Relaxed structures from a DFT study of an ordered monolayer of the alkyne C14H26 (R-C≡CH → RCC* + ½ H2, R = dodecyl) on bare TiN(100)

They can include metastable forms, forms that only their symmetry keeps from distorting, and reference structures, such as a clean host or a free molecule. Many lattices were held, and may come from another functional. Learned potentials proposed many of the starting structures, and made any amorphous part.

A slab (28 C, 50 H, 20 N and 20 Ti atoms), relaxed in rev-vdW-DF2 with the first 20 atoms held:
118
Lattice="0 10.77 0 -4.1423 -0.8285 0 0 0 42" pbc="T T F"
Ti -2.071 -0.414 1
N 0 0 1
N -2.485 1.657 1
Ti -0.414 2.071 1
Ti -2.9 3.728 1
N -0.828 4.142 1
N -3.314 5.799 1
Ti -1.243 6.213 1
Ti -3.728 7.87 1
N -1.657 8.285 1
N -2.071 -0.414 3.112
Ti 0 0 3.112
Ti -2.485 1.657 3.112
N -0.414 2.071 3.112
N -2.9 3.728 3.112
Ti -0.828 4.142 3.112
Ti -3.314 5.799 3.112
N -1.243 6.214 3.112
N -3.728 7.87 3.112
Ti -1.657 8.285 3.112
Ti -2.071 -0.408 5.229
N 0 0.008 5.247
Ti -0.416 2.074 5.245
Ti -2.898 3.724 5.232
N -0.828 4.136 5.249
N -3.316 5.802 5.25
Ti -1.24 6.181 5.233
Ti -3.737 7.901 5.23
N -1.659 8.281 5.248
N -2.487 1.657 5.257
N -2.056 -0.41 7.316
Ti -2.487 1.656 7.269
N -2.89 3.731 7.325
Ti -3.316 5.789 7.254
N -1.254 6.227 7.345
N -3.732 7.854 7.338
Ti -1.666 8.295 7.252
N -0.418 2.071 7.35
Ti -0.839 4.149 7.501
Ti -0.006 10.761 7.486
C -3.867 9.853 9.533
C -0.677 4.308 9.559
C -3.302 9.796 10.63
C -0.274 4.535 10.704
H -1.838 1.064 11.782
H -3.097 5.936 11.822
H -1.615 9.362 11.798
C -2.619 9.82 11.912
C -3.896 3.93 12.042
H -2.887 3.477 12.103
H -0.645 6.719 12.363
C -2.463 0.473 12.477
H -3.456 0.957 12.497
C -3.802 5.403 12.486
H -3.168 9.195 12.643
H -0.378 4.21 12.776
H -0.853 0 13.849
H -1.14 2.506 13.848
C -1.858 0.467 13.879
C -3.347 5.491 13.944
H -2.415 7.444 13.907
H -2.384 4.954 14.057
H -4.131 7.473 14.344
H -2.472 -0.178 14.537
C -1.755 1.857 14.502
H -2.76 2.32 14.529
C -3.188 6.909 14.49
H -4.072 4.942 14.578
H -0.153 1.403 15.887
C -1.166 1.852 15.911
H -0.477 3.905 15.896
C -2.809 6.924 15.972
H -1.782 8.828 15.994
H -1.887 6.327 16.117
H -3.505 8.934 16.385
C -1.09 3.243 16.54
C -2.595 8.322 16.55
H -1.776 1.192 16.558
H -2.102 3.691 16.56
H -3.599 6.406 16.553
H -3.636 1.967 17.933
C -0.511 3.237 17.954
H -3.974 4.465 17.957
C -2.257 8.308 18.041
H -1.186 10.188 18.089
H -1.358 7.682 18.205
H -2.911 -0.44 18.458
H -1.119 2.568 18.593
C -0.447 4.624 18.592
H -1.462 5.068 18.608
H -3.078 7.811 18.596
C -2.017 9.697 18.632
H -3.002 3.344 19.992
C -4.02 3.781 20.011
H -3.349 5.838 20.034
C -1.698 9.669 20.127
H -0.619 0.775 20.188
H -0.808 9.033 20.298
H -2.343 0.921 20.555
H -0.488 3.932 20.64
C -1.453 0.284 20.727
C -3.964 5.163 20.661
H -0.838 6.433 20.673
H -2.531 9.178 20.668
H -2.389 4.701 22.064
C -3.402 5.144 22.083
H -2.726 7.217 22.116
C -1.135 0.252 22.223
H -0.058 2.147 22.303
H -0.243 10.39 22.39
H -1.788 2.282 22.691
H -4.018 4.471 22.709
C -3.344 6.532 22.72
H -1.965 -0.244 22.761
C -0.897 1.643 22.811
H -0.209 7.804 22.796
H -2.913 6.499 23.733
H -0.659 1.598 23.885

A slab (28 C, 50 H, 20 N and 20 Ti atoms), relaxed in rev-vdW-DF2 with the first 20 atoms held:
118
Lattice="5.7992 3.3138 0 -3.3138 5.7992 0 0 0 42" pbc="T T F"
N 0 0 1
Ti -0.414 2.071 1
N 1.657 2.485 1
Ti 3.728 2.9 1
N -0.828 4.142 1
Ti 1.243 4.556 1
N 3.314 4.971 1
Ti -1.243 6.213 1
N 0.828 6.628 1
Ti 2.9 7.042 1
Ti 0 0 3.112
N -0.414 2.071 3.112
Ti 1.657 2.485 3.112
N 3.728 2.9 3.112
Ti -0.828 4.142 3.112
N 1.243 4.557 3.112
Ti 3.314 4.971 3.112
N -1.243 6.213 3.112
Ti 0.828 6.628 3.112
N 2.9 7.042 3.112
Ti -0.391 2.078 5.23
Ti 3.705 2.862 5.243
Ti 1.211 4.582 5.227
N 3.315 4.964 5.244
Ti 2.91 7.054 5.22
N 1.652 2.488 5.28
N 5.793 3.311 5.264
N -0.828 4.139 5.263
Ti -1.234 6.205 5.265
N 0.827 6.634 5.265
Ti 3.318 4.981 7.23
N -0.445 2.01 7.284
N 3.692 2.926 7.335
N 1.276 4.613 7.263
N 2.955 7.029 7.27
Ti 2.476 9.068 7.299
Ti 1.61 2.508 7.378
Ti -0.794 4.127 7.441
N -1.252 6.207 7.457
Ti 0.798 6.642 7.473
C 0.133 3.544 9.304
C 1.394 7.17 9.439
C 1.01 3.075 10.055
C 2.177 7.782 10.181
H -1.835 5.544 10.334
H 2.556 1.839 10.806
H 3.478 4.121 11.039
C -2.64 5.168 10.998
C 1.883 2.647 11.148
H 0.207 0.268 11.443
H -1.466 3.47 11.652
C 2.748 3.752 11.784
H 1.247 2.205 11.941
C -1.973 4.338 12.109
H 2.114 4.614 12.059
H -0.207 5.576 12.156
H 0.771 8.124 12.697
H 3.055 7.255 12.795
C -0.971 5.206 12.868
C 3.469 3.189 13.012
H -0.701 1.309 13.094
H -1.493 6.107 13.247
H 2.713 2.776 13.71
H 0.302 3.65 13.681
C 4.343 4.184 13.775
C -0.278 4.521 14.042
H 3.725 5.035 14.12
H 1.407 5.876 14.105
H 2.322 8.468 14.624
H -1.039 4.112 14.736
C 0.643 5.476 14.802
C 5.047 3.54 14.973
H 0.933 1.582 15.062
H 0.056 6.355 15.136
C 0.164 1.173 15.747
H 4.283 3.125 15.662
H 1.932 3.973 15.677
C 1.336 4.846 16.007
H -0.419 2.046 16.099
H 3.001 6.226 16.072
H -1.882 5.431 16.589
H 0.57 4.441 16.699
C 2.236 5.821 16.764
C 0.853 0.509 16.94
H 2.554 1.846 17.031
H 1.639 6.693 17.094
H 0.083 0.105 17.628
H 3.521 4.317 17.643
C 1.777 1.45 17.715
H -1.188 3.237 18.033
C 2.929 5.193 17.973
H 1.201 2.332 18.055
H -0.286 5.708 18.576
H 2.163 4.793 18.666
C 3.837 6.164 18.726
C -0.863 6.589 18.917
H 3.249 7.048 19.04
H 0.836 7.927 19.016
H -0.714 1.333 19.635
H -1.642 6.192 19.598
C 0.058 7.527 19.697
C 4.517 5.545 19.946
H 2.796 2.608 20.043
H 0.427 3.55 19.961
H 1.32 5.991 20.549
C -0.346 3.198 20.671
H 3.744 5.183 20.653
C 0.737 6.864 20.897
H -0.913 4.098 20.969
H 2.435 8.228 21.016
H 0.91 1.69 21.629
H -0.038 6.459 21.576
C 1.647 7.818 21.669
C 0.327 2.586 21.899
H 4.391 2.873 22.071
H 1.012 3.3 22.383
H 2.143 7.314 22.515
H -0.422 2.278 22.648

A slab (20 N and 20 Ti atoms), relaxed in rev-vdW-DF2 with the first 20 atoms held:
40
Lattice="5.7992 3.3138 0 -3.3138 5.7992 0 0 0 42" pbc="T T F"
N 0 0 1
Ti -0.414 2.071 1
N 1.657 2.485 1
Ti 3.728 2.9 1
N -0.828 4.142 1
Ti 1.243 4.557 1
N 3.314 4.971 1
Ti -1.243 6.213 1
N 0.829 6.628 1
Ti 2.9 7.042 1
Ti 0 0 3.112
N -0.414 2.071 3.112
Ti 1.657 2.485 3.112
N 3.728 2.9 3.112
Ti -0.828 4.142 3.112
N 1.243 4.557 3.112
Ti 3.314 4.971 3.112
N -1.243 6.213 3.112
Ti 0.829 6.628 3.112
N 2.9 7.042 3.112
Ti -0.415 2.071 5.225
N 1.656 2.485 5.246
Ti 3.727 2.899 5.225
N 5.798 3.314 5.246
N -0.829 4.142 5.246
Ti 1.242 4.556 5.225
N 3.313 4.971 5.246
Ti -1.244 6.213 5.226
N 0.828 6.627 5.245
Ti 2.899 7.043 5.226
Ti 1.656 2.486 7.244
Ti 5.798 3.314 7.244
Ti -0.83 4.142 7.244
Ti 3.313 4.971 7.244
Ti 0.827 6.626 7.244
N -0.415 2.071 7.399
N 3.727 2.899 7.398
N 1.242 4.557 7.4
N -1.243 6.214 7.399
N 2.899 7.042 7.399

A slab (28 C, 50 H, 20 N and 20 Ti atoms), relaxed in rev-vdW-DF2 with the first 20 atoms held:
118
Lattice="5.7992 3.3138 0 -3.3138 5.7992 0 0 0 42" pbc="T T F"
N 0 0 1
Ti -0.414 2.071 1
N 1.657 2.485 1
Ti 3.728 2.9 1
N -0.828 4.142 1
Ti 1.243 4.556 1
N 3.314 4.971 1
Ti -1.243 6.213 1
N 0.828 6.628 1
Ti 2.9 7.042 1
Ti 0 0 3.112
N -0.414 2.071 3.112
Ti 1.657 2.485 3.112
N 3.728 2.9 3.112
Ti -0.828 4.142 3.112
N 1.243 4.557 3.112
Ti 3.314 4.971 3.112
N -1.243 6.213 3.112
Ti 0.828 6.628 3.112
N 2.9 7.042 3.112
Ti -0.443 2.036 5.225
N -0.825 4.138 5.246
Ti 1.276 4.567 5.222
Ti -1.249 6.217 5.238
Ti 2.878 7.06 5.232
N 0.005 0.004 5.256
N 1.659 2.482 5.255
Ti 3.76 2.892 5.251
N 3.314 4.971 5.277
N 0.823 6.622 5.271
Ti 1.657 2.467 7.249
Ti -0.839 4.151 7.233
N 1.204 4.496 7.25
N -0.426 2.098 7.329
N 2.925 7.099 7.274
N 3.712 2.89 7.384
N -1.227 6.208 7.386
Ti 0.881 6.591 7.38
Ti -0.008 0.023 7.517
Ti 3.295 4.968 7.457
C 2.282 5.581 9.252
C 5.562 3.687 9.579
C 1.355 6.146 9.866
H -0.209 7.458 10.451
C 5.092 4.229 10.589
H -1.179 5.203 10.763
C 0.431 6.659 10.872
H 3.98 5.831 11.344
C -0.45 5.573 11.508
H 2.623 3.746 11.682
C 4.452 4.901 11.719
H 1.034 7.154 11.658
H 0.182 4.717 11.807
H 1.554 1.229 12.398
C 3.383 4.045 12.428
H -0.585 1.905 12.459
C -1.185 6.139 12.717
H 2.897 8.148 12.69
H 3.855 3.115 12.789
H 2.177 5.653 13.253
C -2.123 5.155 13.408
H -0.439 6.505 13.452
H 0.942 3.489 13.636
C 2.705 4.747 13.606
H -1.564 4.241 13.687
C 1.726 3.827 14.343
H 3.476 5.102 14.319
H 0.009 0.889 14.373
H 2.26 2.91 14.659
C -2.77 5.76 14.653
H 1.267 7.817 14.681
H 0.527 5.383 15.261
H -1.973 6.077 15.355
C 2.065 8.14 15.379
H -0.71 3.219 15.592
C 1.063 4.464 15.566
H 2.596 7.217 15.678
C 0.092 3.529 16.292
H 4.229 3.922 16.305
H 1.849 4.794 16.275
H 0.621 2.598 16.575
C 4.744 2.99 16.608
H 2.946 1.785 16.651
H 5.545 3.302 17.308
H -1.059 5.088 17.259
C 0.444 7.883 17.344
C -0.539 4.152 17.539
H 3.465 6.255 17.569
H 0.952 6.944 17.636
H 0.264 4.452 18.241
C -1.52 3.228 18.264
H 2.651 3.685 18.289
H -1.009 2.284 18.533
H 1.332 1.573 18.648
C 3.152 2.742 18.583
C 2.158 1.854 19.331
H 3.969 3.037 19.272
H -2.628 4.804 19.25
C -2.127 3.855 19.521
H 1.855 5.991 19.553
H -0.662 6.703 19.611
H -1.313 4.13 20.22
C 2.676 6.262 20.246
H 1.097 3.471 20.289
H 3.172 5.31 20.515
C 1.577 2.519 20.579
H -0.265 1.354 20.66
H 1.583 7.844 21.234
C 0.57 1.641 21.321
H 2.404 2.793 21.261
C 2.083 6.896 21.506
H 0.259 5.699 21.573
H 1.04 0.711 21.681
H 0.142 2.162 22.193
C 1.096 5.983 22.233
H 2.907 7.173 22.191
H 1.585 5.051 22.562
H 0.668 6.473 23.122

A slab (20 N and 20 Ti atoms), relaxed in rev-vdW-DF2 with the first 20 atoms held:
40
Lattice="0 10.77 0 -4.1423 -0.8285 0 0 0 42" pbc="T T F"
Ti -2.071 -0.414 1
N 0 0 1
N -2.485 1.657 1
Ti -0.414 2.071 1
Ti -2.9 3.728 1
N -0.828 4.142 1
N -3.314 5.799 1
Ti -1.243 6.213 1
Ti -3.728 7.87 1
N -1.657 8.285 1
N -2.071 -0.414 3.112
Ti 0 0 3.112
Ti -2.485 1.657 3.112
N -0.414 2.071 3.112
N -2.9 3.728 3.112
Ti -0.828 4.142 3.112
Ti -3.314 5.799 3.112
N -1.243 6.214 3.112
N -3.728 7.87 3.112
Ti -1.657 8.285 3.112
Ti -2.071 -0.415 5.229
N -0.001 0 5.243
N -2.486 1.657 5.241
Ti -0.414 2.071 5.229
Ti -2.9 3.729 5.229
N -0.829 4.143 5.243
N -3.314 5.8 5.242
Ti -1.243 6.215 5.228
Ti -3.728 7.87 5.228
N -1.657 8.285 5.242
Ti 0 0 7.242
Ti -2.485 1.657 7.239
Ti -0.829 4.143 7.241
Ti -3.314 5.8 7.241
Ti -1.657 8.285 7.241
N -2.071 -0.414 7.396
N -0.415 2.071 7.395
N -2.9 3.728 7.395
N -1.243 6.214 7.396
N -3.729 7.871 7.396

A slab (14 C, 25 H, 12 N and 12 Ti atoms), relaxed in rev-vdW-DF2 with the first 12 atoms held:
63
Lattice="-3.3138 5.7992 0 -4.1423 -0.8285 0 0 0 42" pbc="T T F"
Ti -2.071 -0.414 1
N 0 0 1
Ti -4.557 1.243 1
N -2.485 1.657 1
N -4.971 3.314 1
Ti -2.9 3.728 1
N -2.071 -0.414 3.112
Ti 0 0 3.112
N -4.557 1.243 3.112
Ti -2.485 1.657 3.112
Ti -4.971 3.314 3.112
N -2.9 3.728 3.112
Ti -2.071 -0.414 5.232
Ti -4.55 1.206 5.248
Ti -2.91 3.767 5.236
N -4.142 -0.826 5.255
N -2.488 1.665 5.257
N -4.972 3.305 5.255
N -2.058 -0.406 7.322
Ti -2.487 1.651 7.261
Ti -4.981 3.323 7.266
N -2.904 3.705 7.332
N -4.564 1.251 7.393
Ti -0.007 0.003 7.489
C -7.159 4.722 9.532
C -6.612 4.298 10.556
H -5.378 1.779 10.988
H -2.889 2.679 11.618
C -5.966 3.745 11.734
C -1.856 3.032 11.801
H -4.916 4.096 11.766
H -0.825 0.526 12.554
H -6.445 4.151 12.646
H -2.484 0.681 13.139
C -5.51 1.703 13.158
C -1.445 1.016 13.329
H -4.469 2.04 13.325
H -1.967 3.014 13.956
H -3.818 4.323 14.23
C -1.01 0.572 14.727
H -5.474 4.539 14.796
H -4.11 0.072 14.909
C -4.432 4.868 14.973
H -1.622 1.103 15.483
H -3.465 2.415 15.9
H -5.136 2.608 16.431
C -4.007 4.455 16.382
C -4.102 2.95 16.631
H -2.969 4.794 16.568
H -4.633 4.989 17.124
H -3.122 0.511 17.596
C -3.701 2.547 18.05
H -4.808 0.686 18.086
C -3.784 1.044 18.307
H -2.67 2.898 18.254
H -4.346 3.077 18.778
H -6.136 4.404 19.292
C -3.407 0.657 19.738
H -3.675 5.399 19.834
H -2.386 1.025 19.954
C -6.794 4.951 19.988
H -4.075 1.188 20.443
H -6.488 4.689 21.014

A slab (14 C, 25 H, 12 N and 12 Ti atoms), relaxed in rev-vdW-DF2 with the first 12 atoms held:
63
Lattice="-3.3138 5.7992 0 -4.1423 -0.8285 0 0 0 42" pbc="T T F"
Ti -2.071 -0.414 1
N 0 0 1
Ti -4.557 1.243 1
N -2.485 1.657 1
N -4.971 3.314 1
Ti -2.9 3.728 1
N -2.071 -0.414 3.112
Ti 0 0 3.112
N -4.557 1.243 3.112
Ti -2.485 1.657 3.112
Ti -4.971 3.314 3.112
N -2.9 3.728 3.112
Ti -2.081 -0.374 5.239
Ti -4.555 1.243 5.231
Ti -2.895 3.688 5.245
N -2.485 1.658 5.253
N -4.975 3.322 5.255
N -3.315 5.791 5.255
Ti -0.008 0.008 7.261
N -4.545 1.248 7.322
Ti -4.974 3.306 7.26
N -2.909 3.739 7.378
N -5.389 5.367 7.352
Ti -2.497 1.657 7.491
C -2.242 1.558 9.547
C -1.717 1.407 10.654
H -6.942 4.808 11.319
H -4.312 4.831 11.779
C -1.059 1.201 11.933
H -4.481 1.197 12.106
C -3.628 5.656 12.051
H -1.804 1.269 12.75
H -5.633 3.246 13.018
H -3.028 3.292 13.407
C -7.244 4.623 13.471
H -3.259 -0.335 13.739
C -2.366 4.133 13.694
H -3.952 5.511 14.18
H -4.444 1.736 14.763
H -1.848 1.796 15.145
C -6.057 3.129 15.146
C -5.331 1.814 15.421
H -5.397 3.975 15.427
H -2.798 4.032 15.811
H -3.287 0.254 16.502
H -0.696 0.319 16.866
C -4.896 1.654 16.878
C -4.178 0.333 17.155
H -4.233 2.497 17.158
H -1.641 2.564 17.536
H -5.437 4.588 18.254
C -3.756 0.164 18.614
H -2.842 4.629 18.584
H -3.103 1.011 18.907
C -6.341 4.65 18.892
H -4.649 0.233 19.265
H -4.276 3.107 20.005
H -5.815 2.296 20.363
C -5.938 4.475 20.357
C -5.191 3.169 20.618
H -5.309 5.333 20.662
H -6.845 4.521 20.989
H -4.894 3.07 21.675

A slab (14 C, 25 H, 12 N and 12 Ti atoms), relaxed in rev-vdW-DF2 with the first 12 atoms held:
63
Lattice="-3.3138 5.7992 0 -4.1423 -0.8285 0 0 0 42" pbc="T T F"
Ti -2.071 -0.414 1
N 0 0 1
Ti -4.557 1.243 1
N -2.485 1.657 1
N -4.971 3.314 1
Ti -2.9 3.728 1
N -2.071 -0.414 3.112
Ti 0 0 3.112
N -4.557 1.243 3.112
Ti -2.485 1.657 3.112
Ti -4.971 3.314 3.112
N -2.9 3.728 3.112
Ti -4.561 1.282 5.235
Ti -2.901 3.728 5.231
Ti -5.378 5.35 5.245
N -4.143 -0.821 5.255
N -2.481 1.65 5.253
N -4.973 3.315 5.254
N -4.545 1.224 7.334
Ti -2.482 1.669 7.263
N -2.917 3.73 7.322
Ti -3.312 5.793 7.26
N -2.069 -0.404 7.39
Ti -4.968 3.32 7.492
C -5.153 2.991 9.539
C -5.489 2.405 10.574
H -1.532 0.443 11.034
H -4.162 0.309 11.636
C -1.106 1.076 11.835
H -2.822 2.421 11.822
C -1.718 2.49 11.767
H -4.427 4.165 12.64
H -5.549 2.226 12.668
C -1.348 0.442 13.203
H -2.933 4.942 13.169
H -2.437 0.363 13.39
C -4.016 4.869 13.388
H -0.962 1.124 13.987
H -4.055 2.212 14.422
C -4.224 4.34 14.807
H -2.528 2.985 14.86
H -5.31 4.3 15.027
C -3.61 2.97 15.095
H -3.804 5.072 15.524
H -4.028 0.424 16.241
H -2.366 0.928 16.569
C -3.814 2.549 16.551
H -4.882 2.687 16.819
C -3.418 1.108 16.863
H -3.248 3.236 17.209
H -3.49 5.366 18.075
C -3.612 0.758 18.341
H -5.88 4.655 18.288
C -6.845 5.064 18.648
H -4.603 1.132 18.67
H -2.867 1.305 18.949
H -3.755 3.598 19.904
H -6.131 2.75 20.094
C -7.011 4.748 20.136
C -2.913 4.077 20.429
H -0.485 0.253 20.501
H -6.187 5.219 20.702
H -3.03 3.874 21.506

A slab (12 N and 12 Ti atoms), relaxed in rev-vdW-DF2 with the first 12 atoms held:
24
Lattice="-3.3138 5.7992 0 -4.1423 -0.8285 0 0 0 42" pbc="T T F"
Ti -2.071 -0.414 1
N 0 0 1
Ti -4.557 1.243 1
N -2.485 1.657 1
N -4.971 3.314 1
Ti -2.9 3.728 1
N -2.071 -0.414 3.112
Ti 0 0 3.112
N -4.557 1.243 3.112
Ti -2.485 1.657 3.112
Ti -4.971 3.314 3.112
N -2.9 3.728 3.112
Ti -2.071 -0.414 5.232
N 0 0 5.246
Ti -4.557 1.244 5.231
N -2.486 1.657 5.247
N -4.971 3.314 5.246
Ti -2.9 3.728 5.233
Ti 0 0 7.247
Ti -2.485 1.657 7.248
Ti -4.971 3.314 7.247
N -2.071 -0.414 7.404
N -4.557 1.243 7.404
N -2.9 3.728 7.404

A slab (28 C, 50 H, 28 N and 28 Ti atoms), relaxed in rev-vdW-DF2 with the first 28 atoms held:
134
Lattice="-5.7992 7.4561 0 -5.7992 -3.3138 0 0 0 42" pbc="T T F"
Ti -6.214 -1.243 1
N -4.142 -0.829 1
Ti -2.071 -0.414 1
N 0 0 1
N -6.628 0.828 1
Ti -4.557 1.243 1
N -2.485 1.657 1
N -9.113 2.485 1
Ti -7.042 2.9 1
N -4.971 3.314 1
Ti -2.9 3.728 1
Ti -9.527 4.556 1
N -7.456 4.971 1
Ti -5.385 5.385 1
N -6.214 -1.243 3.112
Ti -4.142 -0.829 3.112
N -2.071 -0.414 3.112
Ti 0 0 3.112
Ti -6.628 0.828 3.112
N -4.557 1.243 3.112
Ti -2.485 1.657 3.112
Ti -9.113 2.485 3.112
N -7.042 2.9 3.112
Ti -4.971 3.314 3.112
N -2.9 3.728 3.112
N -9.527 4.557 3.112
Ti -7.456 4.971 3.112
N -5.385 5.385 3.112
Ti -6.247 -1.254 5.23
Ti -2.071 -0.415 5.23
N -6.623 0.832 5.249
Ti -4.524 1.248 5.229
N -9.12 2.484 5.25
Ti -7.043 2.92 5.218
Ti -2.901 3.711 5.227
Ti -9.494 4.569 5.233
Ti -5.417 5.385 5.234
N -5.791 -3.31 5.256
N -4.152 -0.829 5.254
N -2.485 1.655 5.253
N -4.971 3.316 5.251
N -7.457 4.975 5.252
Ti -6.632 0.819 7.239
Ti -9.104 2.5 7.248
Ti -4.129 -0.821 7.26
N -2.065 -0.433 7.323
Ti -0.013 0.002 7.257
N -4.581 1.246 7.34
N -7.037 2.873 7.304
Ti -4.979 3.318 7.257
N -6.207 -1.235 7.371
N -8.701 0.43 7.377
N -9.54 4.561 7.364
N -5.372 5.397 7.363
Ti -2.494 1.683 7.486
Ti -7.453 4.973 7.487
C -2.62 1.374 9.537
C -7.374 4.556 9.542
C -2.75 0.667 10.543
C -7.262 3.815 10.526
H -4.121 -1.73 10.685
H -8.417 1.295 10.698
H -6.243 2.267 11.523
C -4.135 -1.139 11.621
H -5.049 -0.515 11.597
C -8.38 1.871 11.642
C -7.185 2.845 11.61
H -1.994 -0.907 11.678
C -2.881 -0.246 11.664
H -9.319 2.454 11.692
H -11.289 3.874 12.024
H -3.841 2.709 12.094
H -2.87 0.314 12.618
H -7.122 3.363 12.587
H -7.394 0.278 12.726
C -4.149 -2.076 12.826
C -8.294 0.915 12.83
H -9.041 4.748 12.789
C -5.378 -2.971 12.942
H -6.289 -2.343 12.999
C -3.726 3.341 12.995
H -4.631 3.978 13.047
H -5.007 0.929 13.54
H -6.681 5.383 13.472
H -4.056 -1.475 13.752
H -8.144 1.503 13.759
H -10.191 2.939 14.088
H -2.73 1.846 14.205
C -3.65 2.463 14.245
C -11.095 3.575 14.169
C -4.864 1.556 14.441
C -6.518 5.999 14.377
H -1.623 -0.824 14.476
H -5.777 2.177 14.521
H -7.819 3.598 14.932
H -6.108 -0.881 14.979
H -3.53 3.108 15.139
H -10.94 4.197 15.072
H -5.509 4.445 15.494
H -3.836 0.038 15.591
C -6.402 5.092 15.6
C -4.752 0.657 15.671
C -7.635 4.221 15.83
C -5.962 -0.252 15.878
H -8.53 4.867 15.928
H -6.877 0.368 15.961
H -1.405 0.626 16.44
H -8.931 1.823 16.375
H -6.218 5.711 16.5
H -4.607 1.284 16.573
H -4.929 -1.769 17.025
H -6.625 2.673 16.953
C -5.841 -1.146 17.111
C -7.521 3.316 17.056
C -1.253 1.264 17.333
C -8.75 2.438 17.28
H -2.165 1.886 17.416
H -9.646 3.079 17.39
H -4.239 3.324 17.804
H -2.548 -1.151 17.931
H -5.687 -0.514 18.008
H -7.346 3.938 17.955
H -7.722 0.892 18.384
C -8.626 1.52 18.496
H -6.028 7.201 18.481
C -1.131 0.38 18.574
C -4.052 3.944 18.697
C -2.362 -0.498 18.8
H -3.264 0.119 18.945
H -4.959 4.549 18.868
H -8.458 2.136 19.4
H -0.961 1.02 19.459
H -3.932 3.266 19.556
H -2.249 -1.143 19.686

A slab (28 C, 50 H, 28 N and 28 Ti atoms), relaxed in rev-vdW-DF2 with the first 28 atoms held:
134
Lattice="-5.7992 7.4561 0 -5.7992 -3.3138 0 0 0 42" pbc="T T F"
Ti -6.214 -1.243 1
N -4.142 -0.829 1
Ti -2.071 -0.414 1
N 0 0 1
N -6.628 0.828 1
Ti -4.557 1.243 1
N -2.485 1.657 1
N -9.113 2.485 1
Ti -7.042 2.9 1
N -4.971 3.314 1
Ti -2.9 3.728 1
Ti -9.527 4.556 1
N -7.456 4.971 1
Ti -5.385 5.385 1
N -6.214 -1.243 3.112
Ti -4.142 -0.829 3.112
N -2.071 -0.414 3.112
Ti 0 0 3.112
Ti -6.628 0.828 3.112
N -4.557 1.243 3.112
Ti -2.485 1.657 3.112
Ti -9.113 2.485 3.112
N -7.042 2.9 3.112
Ti -4.971 3.314 3.112
N -2.9 3.728 3.112
N -9.527 4.557 3.112
Ti -7.456 4.971 3.112
N -5.385 5.385 3.112
Ti -6.185 -1.229 5.238
Ti -2.09 -0.434 5.216
Ti -4.557 1.254 5.24
N -2.476 1.66 5.245
Ti -7.012 2.92 5.243
Ti -2.931 3.724 5.225
Ti -9.502 4.562 5.214
Ti -5.411 5.354 5.231
N -5.797 7.452 5.242
N -4.143 -0.825 5.258
N -6.634 0.832 5.255
N -9.113 2.483 5.251
N -4.97 3.311 5.255
N -7.457 4.969 5.279
Ti -5.803 -3.306 7.231
Ti -2.484 1.669 7.24
Ti -9.12 2.472 7.242
N -2.037 -0.36 7.256
Ti -6.61 0.823 7.255
N -9.562 4.503 7.261
N -6.205 -1.243 7.411
Ti -4.102 -0.859 7.362
N -8.688 0.418 7.368
N -4.541 1.232 7.368
N -7.072 2.894 7.357
N -5.399 5.401 7.364
Ti -4.973 3.313 7.497
Ti -7.496 5 7.464
C -8.538 5.724 9.295
C -5.17 3.35 9.567
C -3.69 -1.11 9.819
H -5.318 0.241 10.048
H -6.061 -2.251 10.371
C -4.765 -0.522 10.631
C -5.733 3.636 10.629
H -8.434 3.47 10.992
H -7.629 -0.505 11.051
C -5.744 -1.571 11.185
H -4.325 0.046 11.471
H -6.705 5.107 11.749
C -6.978 -0.943 11.834
C -6.504 4.017 11.799
H -5.207 -2.199 11.919
C -7.852 3.28 11.912
H -7.675 2.19 11.962
H -2.182 0.466 12.062
H -3.944 2.211 12.357
H -6.668 -0.098 12.479
H -10.597 3.104 12.476
C -1.977 1.371 12.67
H -5.917 3.857 12.723
H -8.848 4.832 13.035
C -8.636 3.748 13.135
C -3.29 1.938 13.208
H -9.737 1.912 13.449
C -9.945 2.997 13.364
H -1.349 1.031 13.517
H -4.175 0.002 13.647
H -6.005 1.739 13.726
H -3.085 2.884 13.748
H -8.002 3.648 14.037
C -4.027 0.981 14.148
H -6.879 6.187 14.053
H -5.079 -2.892 14.529
C -5.379 1.519 14.612
C -10.676 3.477 14.618
C -6.185 6.058 14.904
H -6.312 -0.392 15.018
H -3.391 0.769 15.03
H -5.99 4.969 14.969
H -8.099 1.386 15.116
H -5.229 2.491 15.124
C -6.142 0.572 15.538
H -10.002 3.373 15.49
H -3.042 -1.612 15.635
C -7.482 1.142 16.003
H -1.275 0.157 16.114
C -6.864 6.527 16.189
H -5.516 0.334 16.42
H -2.625 2.55 16.403
H -7.307 2.105 16.525
H -4.412 4.327 16.456
C -8.16 5.782 16.505
H -7.938 4.704 16.638
C -8.265 0.203 16.92
H -6.161 6.418 17.038
H -5.032 -1.893 17.205
C -3.818 4.083 17.356
H -3.308 -0.07 17.599
C -3.075 -1.143 17.747
H -4.799 2.171 17.728
H -7.657 -0.026 17.816
H -9.458 1.728 17.884
C -4.36 -1.897 18.084
C -4.61 3.126 18.247
H -9.919 4.494 18.275
H -5.586 3.549 18.534
H -2.388 -1.184 18.614
H -1.266 1.17 18.811
H -5.376 -0.27 19.078
H -4.056 2.893 19.172
C -5.102 -1.321 19.29
C -6.355 -2.118 19.652
H -0.302 0.152 19.899
H -4.417 -1.286 20.157
H -6.878 -1.686 20.52
